Relaxed structures from a DFT study of the bcc Mo(110) / 4 atomic planes of fcc Ir(111) / bcc Mo(110) junction

They can include metastable forms and reference structures, such as a clean host or a free molecule. Learned potentials proposed many of the starting structures, and made any amorphous part.

The stack (Ir60Mo140), relaxed in r2SCAN under constraints:
200
Lattice="8.1761 0 0 1.4638 11.928 0 0 0 43" pbc="T T F"
Mo 1.512 0.426 6.5
Mo 4.537 1.278 6.5
Mo 7.562 2.13 6.5
Mo 2.41 2.982 6.5
Mo 5.435 3.834 6.5
Mo 8.459 4.686 6.5
Mo 3.308 5.538 6.5
Mo 6.332 6.39 6.5
Mo 1.181 7.242 6.5
Mo 4.205 8.094 6.5
Mo 7.23 8.946 6.5
Mo 2.078 9.798 6.5
Mo 5.103 10.65 6.5
Mo 8.128 11.502 6.5
Mo 0 0 8.736
Mo 3.025 0.852 8.736
Mo 6.049 1.704 8.736
Mo 0.898 2.556 8.736
Mo 3.922 3.408 8.736
Mo 6.947 4.26 8.736
Mo 1.795 5.112 8.736
Mo 4.82 5.964 8.736
Mo 7.845 6.816 8.736
Mo 2.693 7.668 8.736
Mo 5.718 8.52 8.736
Mo 8.742 9.372 8.736
Mo 3.591 10.224 8.736
Mo 6.615 11.076 8.736
Mo 1.522 0.435 10.97
Mo 4.543 1.273 10.98
Mo 7.563 2.124 10.98
Mo 2.411 2.988 10.982
Mo 5.428 3.831 10.977
Mo 8.45 4.679 10.968
Mo 3.301 5.541 10.977
Mo 6.329 6.39 10.967
Mo 1.175 7.239 10.961
Mo 4.205 8.096 10.971
Mo 7.234 8.947 10.966
Mo 2.085 9.804 10.959
Mo 5.109 10.649 10.976
Mo 8.135 11.502 10.973
Mo 3.068 0.858 13.218
Mo 6.055 1.692 13.216
Mo 0.899 2.559 13.219
Mo 3.911 3.401 13.215
Mo 6.904 4.252 13.198
Mo 1.751 5.134 13.212
Mo 4.778 5.959 13.201
Mo 7.815 6.808 13.196
Mo 2.675 7.708 13.187
Mo 5.716 8.511 13.202
Mo 8.763 9.362 13.189
Mo 3.627 10.247 13.203
Mo 6.656 11.062 13.212
Mo 1.514 11.917 13.203
Mo 7.568 2.074 15.385
Mo 8.272 4.636 15.434
Mo 3.221 5.628 15.382
Mo 6.261 6.394 15.449
Mo 1.112 7.26 15.43
Mo 4.158 8.084 15.446
Mo 7.274 8.929 15.438
Mo 2.176 9.856 15.435
Mo 8.245 11.451 15.411
Mo 1.712 0.54 15.46
Mo 4.616 1.173 15.519
Mo 2.415 3.105 15.45
Mo 5.316 3.808 15.483
Mo 5.152 10.558 15.49
Ir 7.687 7.133 17.625
Ir 8.988 9.496 17.618
Ir 3.48 0.04 17.723
Ir 3.641 4.688 17.721
Ir 6.355 4.774 17.676
Ir 2.343 7.135 17.678
Ir 5.022 7.1 17.737
Ir 3.63 9.57 17.674
Ir 2.133 11.871 17.689
Ir 6.176 0.061 17.799
Ir 2.128 2.305 17.818
Ir 4.92 2.421 17.798
Ir 7.637 2.43 17.84
Ir 0.96 4.748 17.757
Ir 6.323 9.551 17.77
Ir 6.344 7.945 19.93
Ir 9.077 7.947 19.918
Ir 3.61 7.969 19.946
Ir 7.708 10.349 19.939
Ir 2.137 0.76 20.019
Ir 4.849 0.787 20.03
Ir 7.603 0.791 19.993
Ir 3.54 3.15 20.001
Ir 0.831 3.181 20.013
Ir 6.266 3.168 20.031
Ir 4.964 5.546 19.957
Ir 2.248 5.573 19.955
Ir 7.696 5.555 19.95
Ir 2.249 10.328 19.953
Ir 4.953 10.349 19.985
Ir 0.853 6.359 22.131
Ir 3.593 6.367 22.114
Ir 6.319 6.387 22.143
Ir 5.01 8.748 22.115
Ir 7.723 8.777 22.125
Ir 0.783 1.59 22.227
Ir 3.516 1.594 22.217
Ir 6.25 1.568 22.199
Ir 2.163 3.982 22.196
Ir 4.895 3.991 22.189
Ir 7.612 3.964 22.189
Ir 2.257 8.749 22.151
Ir 3.615 11.119 22.207
Ir 6.37 11.115 22.161
Ir 9.075 11.137 22.19
Ir 2.223 7.113 24.303
Ir 4.936 7.112 24.347
Ir 7.733 7.231 24.328
Ir 3.686 9.478 24.345
Ir 4.841 2.438 24.412
Ir 0.724 4.794 24.386
Ir 6.222 4.849 24.43
Ir 6.379 9.491 24.42
Ir 5.003 11.915 24.376
Ir 0.868 0.042 24.53
Ir 2.17 2.404 24.522
Ir 7.518 2.402 24.463
Ir 3.504 4.761 24.469
Ir 9.188 9.594 24.458
Ir 7.694 11.891 24.468
Mo 5.244 8.342 26.627
Mo 2.58 0.581 26.708
Mo 5.693 1.426 26.7
Mo 0.562 2.242 26.715
Mo 3.595 3.12 26.699
Mo 1.577 4.862 26.713
Mo 4.542 5.708 26.665
Mo 7.444 6.4 26.688
Mo 8.146 8.967 26.682
Mo 3.069 9.982 26.732
Mo 6.167 10.883 26.655
Mo 9.141 11.579 26.709
Mo 6.629 3.878 26.761
Mo 2.288 7.426 26.762
Mo 4.137 0.999 28.945
Mo 5.075 3.55 28.946
Mo 8.102 4.374 28.934
Mo 2.951 5.255 28.948
Mo 5.945 6.108 28.931
Mo 8.955 6.947 28.927
Mo 3.8 7.816 28.93
Mo 6.787 8.65 28.926
Mo 1.627 9.516 28.943
Mo 4.662 10.374 28.933
Mo 7.69 11.189 28.942
Mo 1.091 0.143 28.957
Mo 7.177 1.8 28.959
Mo 2.038 2.698 28.951
Mo 2.62 0.56 31.18
Mo 5.649 1.412 31.175
Mo 0.502 2.268 31.184
Mo 3.525 3.117 31.179
Mo 6.553 3.967 31.169
Mo 1.404 4.829 31.178
Mo 4.426 5.677 31.169
Mo 7.443 6.519 31.164
Mo 2.291 7.383 31.166
Mo 5.311 8.235 31.166
Mo 8.332 9.073 31.175
Mo 3.183 9.933 31.173
Mo 6.208 10.787 31.169
Mo 9.232 11.631 31.187
Mo 1.111 0.136 33.41
Mo 4.136 0.988 33.41
Mo 7.161 1.84 33.41
Mo 2.009 2.692 33.41
Mo 5.034 3.544 33.41
Mo 8.058 4.396 33.41
Mo 2.907 5.248 33.41
Mo 5.931 6.1 33.41
Mo 8.956 6.952 33.41
Mo 3.804 7.804 33.41
Mo 6.829 8.656 33.41
Mo 1.677 9.508 33.41
Mo 4.702 10.36 33.41
Mo 7.727 11.212 33.41
Mo 2.624 0.562 35.646
Mo 5.648 1.414 35.646
Mo 0.497 2.266 35.646
Mo 3.521 3.118 35.646
Mo 6.546 3.97 35.646
Mo 1.394 4.822 35.646
Mo 4.419 5.674 35.646
Mo 7.444 6.526 35.646
Mo 2.292 7.378 35.646
Mo 5.317 8.23 35.646
Mo 8.341 9.082 35.646
Mo 3.19 9.934 35.646
Mo 6.214 10.786 35.646
Mo 9.239 11.638 35.646

The stack (Ir60Mo140), relaxed in r2SCAN under constraints:
200
Lattice="8.1761 0 0 1.4638 11.928 0 0 0 43" pbc="T T F"
Mo 1.512 0.426 6.5
Mo 4.537 1.278 6.5
Mo 7.562 2.13 6.5
Mo 2.41 2.982 6.5
Mo 5.435 3.834 6.5
Mo 8.459 4.686 6.5
Mo 3.308 5.538 6.5
Mo 6.332 6.39 6.5
Mo 1.181 7.242 6.5
Mo 4.205 8.094 6.5
Mo 7.23 8.946 6.5
Mo 2.078 9.798 6.5
Mo 5.103 10.65 6.5
Mo 8.128 11.502 6.5
Mo 0 0 8.736
Mo 3.025 0.852 8.736
Mo 6.049 1.704 8.736
Mo 0.898 2.556 8.736
Mo 3.922 3.408 8.736
Mo 6.947 4.26 8.736
Mo 1.795 5.112 8.736
Mo 4.82 5.964 8.736
Mo 7.845 6.816 8.736
Mo 2.693 7.668 8.736
Mo 5.718 8.52 8.736
Mo 8.742 9.372 8.736
Mo 3.591 10.224 8.736
Mo 6.615 11.076 8.736
Mo 1.522 0.433 10.968
Mo 4.544 1.28 10.977
Mo 7.561 2.124 10.982
Mo 2.409 2.988 10.98
Mo 5.428 3.839 10.98
Mo 8.449 4.677 10.97
Mo 3.301 5.538 10.973
Mo 6.326 6.391 10.976
Mo 1.174 7.235 10.959
Mo 4.202 8.093 10.966
Mo 7.231 8.944 10.971
Mo 2.083 9.801 10.961
Mo 5.106 10.649 10.967
Mo 8.134 11.499 10.976
Mo 3.068 0.86 13.198
Mo 6.062 1.711 13.214
Mo 0.897 2.553 13.219
Mo 3.918 3.42 13.215
Mo 6.904 4.254 13.218
Mo 1.745 5.122 13.203
Mo 4.779 5.978 13.212
Mo 7.807 6.794 13.203
Mo 2.672 7.678 13.189
Mo 5.719 8.529 13.202
Mo 8.759 9.333 13.187
Mo 3.62 10.233 13.196
Mo 6.657 11.081 13.2
Mo 1.508 11.906 13.211
Mo 1.699 0.476 15.434
Mo 7.56 2.008 15.448
Mo 2.409 3.037 15.385
Mo 3.191 5.59 15.41
Mo 1.08 7.184 15.435
Mo 4.159 8.111 15.437
Mo 7.276 8.957 15.447
Mo 2.144 9.779 15.43
Mo 5.172 10.645 15.448
Mo 8.215 11.413 15.382
Mo 4.656 1.302 15.483
Mo 5.358 3.937 15.518
Mo 8.26 4.572 15.46
Mo 6.282 6.482 15.491
Ir 2.439 7.545 17.618
Ir 3.74 9.908 17.625
Ir 3.608 0.339 17.675
Ir 6.32 0.425 17.72
Ir 6.483 5.073 17.724
Ir 1.115 5.17 17.693
Ir 7.798 7.47 17.674
Ir 6.405 9.94 17.737
Ir 9.084 9.904 17.677
Ir 0.825 0.364 17.754
Ir 2.323 2.683 17.84
Ir 5.04 2.691 17.797
Ir 7.831 2.807 17.819
Ir 3.785 5.051 17.798
Ir 5.104 7.488 17.771
Ir 3.717 6.692 19.939
Ir 2.35 9.094 19.918
Ir 5.082 9.095 19.929
Ir 7.816 9.072 19.946
Ir 3.729 11.486 19.949
Ir 0.953 1.931 20.013
Ir 3.694 1.944 20.03
Ir 6.42 1.962 20.001
Ir 2.358 4.321 19.993
Ir 5.112 4.326 20.03
Ir 7.825 4.353 20.019
Ir 1.001 6.713 19.954
Ir 6.473 6.692 19.985
Ir 6.462 11.494 19.956
Ir 9.178 11.467 19.955
Ir 3.703 8.264 22.125
Ir 6.416 8.292 22.116
Ir 2.397 10.683 22.131
Ir 5.106 10.653 22.143
Ir 7.833 10.673 22.114
Ir 2.349 1.149 22.189
Ir 5.065 1.122 22.188
Ir 7.798 1.13 22.195
Ir 1.002 3.522 22.227
Ir 3.712 3.544 22.198
Ir 6.446 3.519 22.216
Ir 2.35 5.903 22.19
Ir 5.055 5.925 22.161
Ir 7.811 5.922 22.207
Ir 9.169 8.293 22.152
Ir 7.74 7.563 24.345
Ir 3.693 9.81 24.327
Ir 6.489 9.928 24.347
Ir 9.203 9.929 24.303
Ir 1.062 0.319 24.386
Ir 3.741 0.263 24.428
Ir 5.121 2.675 24.412
Ir 6.423 5.125 24.376
Ir 5.046 7.548 24.42
Ir 6.457 0.351 24.469
Ir 2.444 2.711 24.464
Ir 7.791 2.709 24.521
Ir 0.916 5.07 24.53
Ir 3.731 5.149 24.469
Ir 2.237 7.446 24.457
Mo 6.181 8.694 26.627
Mo 0.206 0.243 26.712
Mo 6.366 1.988 26.699
Mo 1.221 2.864 26.715
Mo 4.266 3.681 26.7
Mo 7.38 4.526 26.708
Mo 2.283 5.456 26.71
Mo 5.257 6.152 26.655
Mo 8.353 7.052 26.733
Mo 3.279 8.068 26.683
Mo 3.981 10.634 26.69
Mo 6.882 11.329 26.664
Mo 3.33 1.228 26.761
Mo 9.136 9.607 26.761
Mo 1.857 0.733 28.934
Mo 4.885 1.557 28.946
Mo 5.822 4.108 28.944
Mo 3.733 5.846 28.942
Mo 6.762 6.66 28.933
Mo 1.62 7.518 28.942
Mo 4.636 8.384 28.926
Mo 7.623 9.218 28.93
Mo 2.469 10.087 28.927
Mo 5.479 10.927 28.93
Mo 8.473 11.779 28.948
Mo 7.921 2.408 28.95
Mo 2.782 3.307 28.958
Mo 0.693 4.963 28.957
Mo 0.379 0.278 31.178
Mo 3.407 1.14 31.169
Mo 6.435 1.989 31.179
Mo 1.281 2.838 31.184
Mo 4.311 3.695 31.175
Mo 7.34 4.546 31.18
Mo 2.191 5.403 31.187
Mo 5.215 6.248 31.169
Mo 8.241 7.101 31.173
Mo 3.092 7.962 31.175
Mo 6.113 8.8 31.166
Mo 9.133 9.651 31.166
Mo 3.98 10.515 31.163
Mo 6.998 11.358 31.169
Mo 1.902 0.711 33.41
Mo 4.926 1.563 33.41
Mo 7.951 2.415 33.41
Mo 2.799 3.267 33.41
Mo 5.824 4.119 33.41
Mo 0.672 4.971 33.41
Mo 3.697 5.823 33.41
Mo 6.721 6.675 33.41
Mo 1.57 7.527 33.41
Mo 4.595 8.379 33.41
Mo 7.619 9.231 33.41
Mo 2.468 10.083 33.41
Mo 5.492 10.935 33.41
Mo 8.517 11.787 33.41
Mo 0.389 0.285 35.646
Mo 3.414 1.137 35.646
Mo 6.438 1.989 35.646
Mo 1.287 2.841 35.646
Mo 4.311 3.693 35.646
Mo 7.336 4.545 35.646
Mo 2.185 5.397 35.646
Mo 5.209 6.249 35.646
Mo 8.234 7.101 35.646
Mo 3.082 7.953 35.646
Mo 6.107 8.805 35.646
Mo 9.131 9.657 35.646
Mo 3.98 10.509 35.646
Mo 7.005 11.361 35.646

The stack (Ir60Mo141), relaxed in r2SCAN under constraints:
201
Lattice="8.1761 0 0 1.4638 11.928 0 0 0 43" pbc="T T F"
Mo 1.512 0.426 6.5
Mo 4.537 1.278 6.5
Mo 7.562 2.13 6.5
Mo 2.41 2.982 6.5
Mo 5.435 3.834 6.5
Mo 8.459 4.686 6.5
Mo 3.308 5.538 6.5
Mo 6.332 6.39 6.5
Mo 1.181 7.242 6.5
Mo 4.205 8.094 6.5
Mo 7.23 8.946 6.5
Mo 2.078 9.798 6.5
Mo 5.103 10.65 6.5
Mo 8.128 11.502 6.5
Mo 0 0 8.736
Mo 3.025 0.852 8.736
Mo 6.049 1.704 8.736
Mo 0.898 2.556 8.736
Mo 3.922 3.408 8.736
Mo 6.947 4.26 8.736
Mo 1.795 5.112 8.736
Mo 4.82 5.964 8.736
Mo 7.845 6.816 8.736
Mo 2.693 7.668 8.736
Mo 5.718 8.52 8.736
Mo 8.742 9.372 8.736
Mo 3.591 10.224 8.736
Mo 6.615 11.076 8.736
Mo 5.43 3.844 10.936
Mo 6.346 6.388 10.932
Mo 1.488 0.427 10.983
Mo 4.522 1.284 10.966
Mo 7.541 2.115 10.968
Mo 2.385 2.989 10.963
Mo 8.464 4.673 10.959
Mo 3.31 5.542 10.962
Mo 1.208 7.227 10.962
Mo 4.219 8.109 10.973
Mo 7.242 8.946 10.956
Mo 2.093 9.799 10.984
Mo 5.103 10.667 10.986
Mo 8.118 11.489 10.979
Mo 2.977 0.959 13.234
Mo 5.958 1.75 13.176
Mo 0.778 2.548 13.22
Mo 3.909 3.461 13.207
Mo 6.935 4.277 13.159
Mo 1.8 5.096 13.222
Mo 4.879 5.979 13.183
Mo 7.919 6.78 13.163
Mo 2.797 7.65 13.222
Mo 5.789 8.505 13.171
Mo 8.822 9.269 13.209
Mo 3.707 10.29 13.247
Mo 9.458 11.871 13.235
Mo 6.577 11.088 13.252
Mo 0.543 0.336 15.635
Mo 4.507 2.59 15.636
Mo 7.245 2.59 15.597
Mo 1.914 2.722 15.566
Mo 5.774 5 15.607
Mo 8.475 4.965 15.568
Mo 3.126 5.134 15.577
Mo 1.525 7.392 15.558
Mo 7.055 7.44 15.595
Mo 4.371 7.479 15.614
Mo 2.94 9.743 15.637
Mo 3.164 0.14 15.663
Mo 5.865 0.269 15.651
Mo 5.782 9.764 15.658
Mo 8.459 9.912 15.66
Ir 3.098 1.826 17.815
Ir 5.837 1.842 17.811
Ir 0.387 1.862 17.798
Ir 1.716 4.242 17.769
Ir 4.431 4.22 17.799
Ir 7.169 4.215 17.777
Ir 3.045 6.62 17.788
Ir 5.776 6.595 17.799
Ir 8.499 6.588 17.783
Ir 1.705 8.971 17.812
Ir 4.442 8.988 17.813
Ir 7.172 8.972 17.827
Ir 3.172 11.366 17.838
Ir 5.916 11.373 17.844
Ir 8.64 11.403 17.837
Ir 1.721 2.647 20.044
Ir 4.461 2.646 20.049
Ir 3.081 0.247 20.053
Ir 0.347 0.259 20.052
Ir 5.798 0.25 20.064
Ir 7.179 2.641 20.066
Ir 3.067 5.023 20.053
Ir 5.808 5.018 20.059
Ir 8.523 5.019 20.071
Ir 1.705 7.396 20.067
Ir 4.426 7.393 20.059
Ir 7.159 7.387 20.065
Ir 3.109 9.78 20.058
Ir 5.825 9.77 20.062
Ir 8.556 9.779 20.051
Ir 1.731 1.058 22.218
Ir 4.451 1.091 22.247
Ir 3.102 3.432 22.238
Ir 1.737 10.584 22.219
Ir 7.19 10.574 22.242
Ir 7.172 1.057 22.264
Ir 5.814 3.447 22.278
Ir 8.542 3.43 22.287
Ir 1.717 5.818 22.282
Ir 4.444 5.797 22.261
Ir 7.154 5.813 22.3
Ir 3.071 8.21 22.265
Ir 5.782 8.175 22.263
Ir 8.502 8.196 22.274
Ir 4.479 10.613 22.253
Ir 0.413 1.788 24.449
Ir 3.101 11.342 24.442
Ir 8.564 11.334 24.41
Ir 5.898 11.456 24.425
Ir 3.105 1.802 24.518
Ir 5.909 1.904 24.533
Ir 1.74 4.219 24.465
Ir 3.026 6.655 24.485
Ir 7.07 9.005 24.478
Ir 4.388 9.069 24.507
Ir 4.425 4.198 24.561
Ir 7.24 4.273 24.609
Ir 5.702 6.624 24.556
Ir 8.534 6.631 24.598
Ir 1.687 8.987 24.55
Mo 2.012 0.642 26.714
Mo 2.923 3.199 26.742
Mo 2.767 9.93 26.748
Mo 4.906 1.274 26.772
Mo 8.01 2.298 26.835
Mo 5.892 3.884 26.794
Mo 0.798 4.821 26.796
Mo 3.917 5.674 26.779
Mo 6.957 6.481 26.794
Mo 1.812 7.354 26.78
Mo 4.862 8.126 26.844
Mo 7.98 9.106 26.791
Mo 5.677 10.64 26.791
Mo 8.712 11.668 26.853
Mo 0.566 0.126 29.022
Mo 3.55 0.963 29.013
Mo 6.565 1.828 29.03
Mo 1.422 2.685 29.021
Mo 4.45 3.503 29.029
Mo 7.49 4.387 29.045
Mo 2.358 5.239 29.029
Mo 5.399 6.04 29.043
Mo 8.438 6.939 29.035
Mo 3.299 7.788 29.031
Mo 6.328 8.609 29.022
Mo 1.177 9.492 29.035
Mo 4.172 10.344 29.02
Mo 7.184 11.185 29.014
Mo 2.071 0.545 31.253
Mo 5.092 1.384 31.262
Mo 8.12 2.246 31.26
Mo 2.969 3.099 31.256
Mo 5.992 3.943 31.273
Mo 0.844 4.8 31.267
Mo 3.873 5.652 31.262
Mo 6.902 6.507 31.272
Mo 1.749 7.356 31.266
Mo 4.777 8.205 31.257
Mo 7.806 9.067 31.266
Mo 2.65 9.914 31.257
Mo 5.668 10.758 31.25
Mo 8.692 11.622 31.254
Mo 0.565 0.115 33.497
Mo 3.59 0.967 33.497
Mo 6.614 1.819 33.497
Mo 1.463 2.671 33.497
Mo 4.487 3.523 33.497
Mo 7.512 4.375 33.497
Mo 2.36 5.227 33.497
Mo 5.385 6.079 33.497
Mo 8.409 6.931 33.497
Mo 3.258 7.783 33.497
Mo 6.283 8.635 33.497
Mo 9.307 9.487 33.497
Mo 4.156 10.339 33.497
Mo 7.18 11.191 33.497
Mo 2.077 0.541 35.733
Mo 5.102 1.393 35.733
Mo 8.126 2.245 35.733
Mo 2.975 3.097 35.733
Mo 5.999 3.949 35.733
Mo 0.848 4.801 35.733
Mo 3.873 5.653 35.733
Mo 6.897 6.505 35.733
Mo 1.746 7.357 35.733
Mo 4.77 8.209 35.733
Mo 7.795 9.061 35.733
Mo 2.643 9.913 35.733
Mo 5.668 10.765 35.733
Mo 8.693 11.617 35.733

The stack (Ir60Mo139), relaxed in r2SCAN under constraints:
199
Lattice="8.1761 0 0 1.4638 11.928 0 0 0 43" pbc="T T F"
Mo 1.512 0.426 6.5
Mo 4.537 1.278 6.5
Mo 7.562 2.13 6.5
Mo 2.41 2.982 6.5
Mo 5.435 3.834 6.5
Mo 8.459 4.686 6.5
Mo 3.308 5.538 6.5
Mo 6.332 6.39 6.5
Mo 1.181 7.242 6.5
Mo 4.205 8.094 6.5
Mo 7.23 8.946 6.5
Mo 2.078 9.798 6.5
Mo 5.103 10.65 6.5
Mo 8.128 11.502 6.5
Mo 0 0 8.736
Mo 3.025 0.852 8.736
Mo 6.049 1.704 8.736
Mo 0.898 2.556 8.736
Mo 3.922 3.408 8.736
Mo 6.947 4.26 8.736
Mo 1.795 5.112 8.736
Mo 4.82 5.964 8.736
Mo 7.845 6.816 8.736
Mo 2.693 7.668 8.736
Mo 5.718 8.52 8.736
Mo 8.742 9.372 8.736
Mo 3.591 10.224 8.736
Mo 6.615 11.076 8.736
Mo 1.522 0.434 10.971
Mo 4.543 1.272 10.981
Mo 7.562 2.124 10.979
Mo 2.41 2.988 10.982
Mo 5.428 3.831 10.976
Mo 8.449 4.679 10.968
Mo 3.301 5.541 10.977
Mo 6.328 6.39 10.967
Mo 1.175 7.24 10.961
Mo 4.205 8.095 10.971
Mo 7.234 8.947 10.966
Mo 2.085 9.804 10.96
Mo 5.109 10.648 10.977
Mo 8.134 11.502 10.973
Mo 3.065 0.856 13.22
Mo 6.052 1.692 13.216
Mo 0.898 2.56 13.217
Mo 3.909 3.4 13.214
Mo 6.903 4.254 13.197
Mo 1.752 5.135 13.21
Mo 4.779 5.956 13.2
Mo 7.816 6.809 13.195
Mo 2.677 7.707 13.189
Mo 5.717 8.507 13.203
Mo 8.762 9.364 13.19
Mo 3.626 10.245 13.204
Mo 6.654 11.061 13.215
Mo 1.511 11.919 13.203
Mo 7.564 2.085 15.38
Mo 2.409 3.105 15.448
Mo 8.281 4.65 15.43
Mo 3.223 5.626 15.389
Mo 6.26 6.387 15.449
Mo 1.118 7.266 15.433
Mo 4.16 8.079 15.446
Mo 7.276 8.925 15.439
Mo 2.174 9.856 15.439
Mo 8.247 11.457 15.414
Mo 1.702 0.536 15.463
Mo 4.603 1.168 15.519
Mo 5.314 3.803 15.483
Mo 5.148 10.549 15.488
Ir 7.69 7.099 17.625
Ir 8.988 9.455 17.626
Ir 3.476 0.006 17.718
Ir 3.645 4.65 17.722
Ir 6.358 4.739 17.682
Ir 2.341 7.102 17.687
Ir 5.021 7.069 17.738
Ir 3.625 9.534 17.678
Ir 2.13 11.83 17.691
Ir 6.166 0.01 17.805
Ir 2.13 2.269 17.805
Ir 4.936 2.385 17.796
Ir 7.637 2.38 17.834
Ir 0.966 4.711 17.757
Ir 6.312 9.511 17.768
Ir 4.984 5.508 19.949
Ir 6.344 7.913 19.932
Ir 9.074 7.906 19.94
Ir 2.121 0.721 20.002
Ir 4.835 0.747 20.026
Ir 7.577 0.741 19.991
Ir 0.838 3.139 19.995
Ir 3.544 3.114 19.993
Ir 6.304 3.143 20.033
Ir 2.265 5.546 19.956
Ir 7.726 5.526 19.952
Ir 3.601 7.933 19.953
Ir 2.228 10.29 19.963
Ir 4.933 10.302 19.989
Ir 7.686 10.297 19.953
Ir 3.641 6.332 22.111
Ir 6.35 6.353 22.128
Ir 5.002 8.697 22.131
Ir 0.752 1.541 22.196
Ir 6.209 1.528 22.193
Ir 3.483 1.561 22.189
Ir 2.18 3.949 22.167
Ir 4.923 3.968 22.167
Ir 7.655 3.956 22.203
Ir 0.889 6.33 22.174
Ir 2.249 8.702 22.171
Ir 7.707 8.716 22.157
Ir 3.595 11.086 22.188
Ir 6.333 11.064 22.171
Ir 9.039 11.087 22.198
Ir 2.311 7.061 24.339
Ir 3.445 0.002 24.394
Ir 4.825 2.404 24.385
Ir 7.514 2.379 24.394
Ir 0.835 4.719 24.408
Ir 3.541 4.677 24.372
Ir 6.348 4.817 24.365
Ir 4.992 7.066 24.383
Ir 3.625 9.487 24.357
Ir 6.304 9.46 24.442
Ir 7.587 11.889 24.444
Ir 2.092 2.339 24.491
Ir 7.795 7.178 24.452
Ir 9.112 9.546 24.482
Ir 2.249 11.889 24.478
Mo 3.166 3.248 26.646
Mo 3.839 5.874 26.62
Mo 4.787 8.405 26.624
Mo 2.191 0.67 26.679
Mo 5.239 1.429 26.719
Mo 8.396 2.421 26.727
Mo 6.06 3.928 26.687
Mo 6.77 6.482 26.652
Mo 1.655 7.481 26.704
Mo 7.757 9.088 26.673
Mo 2.625 10.017 26.664
Mo 5.773 10.885 26.674
Mo 8.834 11.733 26.665
Mo 2.381 5.327 28.837
Mo 0.648 0.214 28.91
Mo 3.687 1.076 28.908
Mo 6.715 1.896 28.896
Mo 1.554 2.797 28.906
Mo 4.548 3.633 28.898
Mo 7.568 4.471 28.863
Mo 5.393 6.179 28.879
Mo 8.414 6.995 28.868
Mo 3.258 7.898 28.88
Mo 6.295 8.712 28.9
Mo 9.333 9.599 28.906
Mo 4.206 10.442 28.895
Mo 7.25 11.261 28.904
Mo 2.133 0.64 31.126
Mo 5.165 1.488 31.122
Mo 8.19 2.348 31.136
Mo 3.038 3.2 31.123
Mo 6.057 4.045 31.102
Mo 0.897 4.904 31.118
Mo 3.906 5.759 31.099
Mo 6.93 6.597 31.128
Mo 1.782 7.454 31.117
Mo 4.807 8.308 31.119
Mo 7.838 9.145 31.123
Mo 2.689 10.009 31.133
Mo 5.72 10.861 31.125
Mo 8.748 11.716 31.14
Mo 0.614 0.213 33.359
Mo 3.639 1.065 33.359
Mo 6.663 1.917 33.359
Mo 1.512 2.769 33.359
Mo 4.536 3.621 33.359
Mo 7.561 4.473 33.359
Mo 2.41 5.325 33.359
Mo 5.434 6.177 33.359
Mo 8.459 7.029 33.359
Mo 3.307 7.881 33.359
Mo 6.332 8.733 33.359
Mo 1.18 9.585 33.359
Mo 4.205 10.437 33.359
Mo 7.229 11.289 33.359
Mo 2.127 0.639 35.596
Mo 5.151 1.491 35.596
Mo 8.176 2.343 35.596
Mo 3.024 3.195 35.596
Mo 6.049 4.047 35.596
Mo 0.897 4.899 35.596
Mo 3.922 5.751 35.596
Mo 6.946 6.603 35.596
Mo 1.795 7.455 35.596
Mo 4.82 8.307 35.596
Mo 7.844 9.159 35.596
Mo 2.693 10.011 35.596
Mo 5.717 10.863 35.596
Mo 8.742 11.715 35.596
